Relaxed surfaces of Y3Rh7As4 (C2/m)

Miller indices refer to the conventional cell with roughly a = 15.3 Å, b = 4.1 Å, c = 9.4 Å, beta = 124.6°. A slab's termination, or an adsorbate's site, needn't be the most stable one. Unless it was free, the lattice is the bulk crystal's, which may come from another functional.

A (112) slab with C added as an adsorbate (16 As, 1 C, 28 Rh and 12 Y atoms), relaxed in r2SCAN with the first 28 atoms held:
57
Lattice="7.8793 0 0 3.0808 11.9361 0 0 0 23.9683" pbc="T T F"
As 4.307 8.511 6.384
As 8.278 7.256 6.479
Rh 8.893 4.92 6.714
Rh 6.602 9.034 6.948
Y 2.079 1.769 7.027
Y 9.587 9.901 6.951
Y 5.747 6.008 7.128
Rh 4.575 10.807 7.121
Rh 7.422 11.909 7.082
Rh 6.96 0.866 7.151
Rh 4.924 2.663 7.311
As 7.281 3.277 7.343
Rh 2.635 7.095 7.449
As 3.293 4.518 7.496
Rh 7.999 7.794 8.936
As 7.298 10.321 8.888
As 3.229 11.566 8.918
Rh 2.501 0.162 9.438
Rh 8.311 2.036 9.449
Y 5.401 1.006 9.513
Rh 3.224 2.958 9.487
Rh 6.101 3.922 9.501
Y 8.953 4.901 9.481
Y 4.805 8.935 9.479
Rh 3.992 5.773 9.62
As 6.356 6.305 10.032
As 2.32 7.559 9.972
Rh 9.464 10.123 9.994
As 6.999 2.613 11.436
Rh 6.98 10.718 11.44
As 3.17 1.358 11.489
Rh 1.476 3.154 11.855
Y 4.375 4.004 11.969
Rh 7.259 5.007 11.984
Rh 2.224 5.959 12.006
Rh 5.034 6.86 12.026
Y 7.985 7.916 12.009
Rh 3.004 8.767 12.009
Y 3.792 11.916 11.99
Rh 5.376 1.1 12.54
As 5.338 9.293 12.505
As 9.17 10.603 12.485
Rh 2.895 1.743 13.975
As 2.146 4.363 13.989
As 6.029 5.508 14.052
Y 7.621 2.855 14.345
Rh 8.369 6.363 14.294
Y 3.39 6.995 14.444
Rh 6.152 7.931 14.374
Rh 4.144 9.99 14.416
Rh 9.453 9.131 14.465
Rh 9.961 11.801 14.504
Y 6.974 10.869 14.554
Rh 4.447 3.892 14.748
C 7.933 8.238 14.916
As 5.12 1.57 15.019
As 1.278 0.35 15.096

A (112) slab (16 As, 28 Rh and 12 Y atoms), relaxed in r2SCAN with the first 28 atoms held:
56
Lattice="7.8793 0 0 3.0808 11.9361 0 0 0 23.9683" pbc="T T F"
As 4.307 8.511 6.384
As 8.278 7.256 6.479
Rh 8.893 4.92 6.714
Rh 6.602 9.034 6.948
Y 2.079 1.769 7.027
Y 9.587 9.901 6.951
Y 5.747 6.008 7.128
Rh 4.575 10.807 7.121
Rh 7.422 11.909 7.082
Rh 6.96 0.866 7.151
Rh 4.924 2.663 7.311
As 7.281 3.277 7.343
Rh 2.635 7.095 7.449
As 3.293 4.518 7.496
Rh 7.999 7.794 8.936
As 7.298 10.321 8.888
As 3.229 11.566 8.918
Rh 2.501 0.162 9.438
Rh 8.311 2.036 9.449
Y 5.401 1.006 9.513
Rh 3.224 2.958 9.487
Rh 6.101 3.922 9.501
Y 8.953 4.901 9.481
Y 4.805 8.935 9.479
Rh 3.992 5.773 9.62
As 6.356 6.305 10.032
As 2.32 7.559 9.972
Rh 9.464 10.123 9.994
As 7.003 2.616 11.438
As 3.162 1.362 11.497
Rh 6.976 10.735 11.478
Rh 1.49 3.148 11.849
Y 4.408 4.019 11.986
Rh 7.259 5.001 11.966
Rh 2.257 5.964 11.981
Rh 5.049 6.883 12.022
Y 7.961 7.915 11.955
Rh 2.981 8.757 12.031
Y 3.757 11.923 11.99
Rh 5.362 1.125 12.533
As 5.333 9.29 12.55
As 9.143 10.534 12.582
Rh 2.844 1.826 14.02
As 2.188 4.404 13.971
As 6.078 5.644 14.124
Rh 8.437 6.26 14.155
Y 7.614 2.912 14.341
Rh 6.401 8.056 14.317
Rh 3.987 10.051 14.347
Y 3.403 7.151 14.444
Rh 9.019 8.947 14.387
Y 6.853 10.955 14.521
Rh 9.84 11.822 14.524
Rh 4.466 3.999 14.754
As 5.08 1.664 14.99
As 1.174 0.41 15.087

A (112) slab with O added as an adsorbate (16 As, 1 O, 28 Rh and 12 Y atoms), relaxed in r2SCAN with the first 28 atoms held:
57
Lattice="7.8793 0 0 3.0808 11.9361 0 0 0 23.9683" pbc="T T F"
As 4.307 8.511 6.384
As 8.278 7.256 6.479
Rh 8.893 4.92 6.714
Rh 6.602 9.034 6.948
Y 2.079 1.769 7.027
Y 9.587 9.901 6.951
Y 5.747 6.008 7.128
Rh 4.575 10.807 7.121
Rh 7.422 11.909 7.082
Rh 6.96 0.866 7.151
Rh 4.924 2.663 7.311
As 7.281 3.277 7.343
Rh 2.635 7.095 7.449
As 3.293 4.518 7.496
Rh 7.999 7.794 8.936
As 7.298 10.321 8.888
As 3.229 11.566 8.918
Rh 2.501 0.162 9.438
Rh 8.311 2.036 9.449
Y 5.401 1.006 9.513
Rh 3.224 2.958 9.487
Rh 6.101 3.922 9.501
Y 8.953 4.901 9.481
Y 4.805 8.935 9.479
Rh 3.992 5.773 9.62
As 6.356 6.305 10.032
As 2.32 7.559 9.972
Rh 9.464 10.123 9.994
As 6.993 2.608 11.435
As 3.148 1.353 11.495
Rh 6.962 10.713 11.494
Rh 1.479 3.139 11.842
Y 4.396 4.008 11.968
Rh 7.262 4.988 11.968
Rh 2.261 5.961 11.984
Rh 5.058 6.887 12.044
Y 7.968 7.889 11.976
Y 3.742 11.919 11.991
Rh 2.948 8.743 12.064
Rh 5.337 1.13 12.522
As 5.316 9.285 12.566
As 9.135 10.535 12.578
Rh 2.824 1.86 14.024
As 2.188 4.394 13.956
As 6.058 5.624 14.073
Rh 8.433 6.187 14.169
Y 7.615 2.9 14.337
Rh 3.937 10.062 14.33
Rh 6.311 8.001 14.378
Rh 9.117 8.947 14.409
Y 3.418 7.142 14.457
Rh 9.854 11.881 14.486
Y 6.838 10.961 14.63
Rh 4.457 4.015 14.749
As 5.076 1.685 14.975
As 1.174 0.41 15.11
O 7.464 9.165 15.568
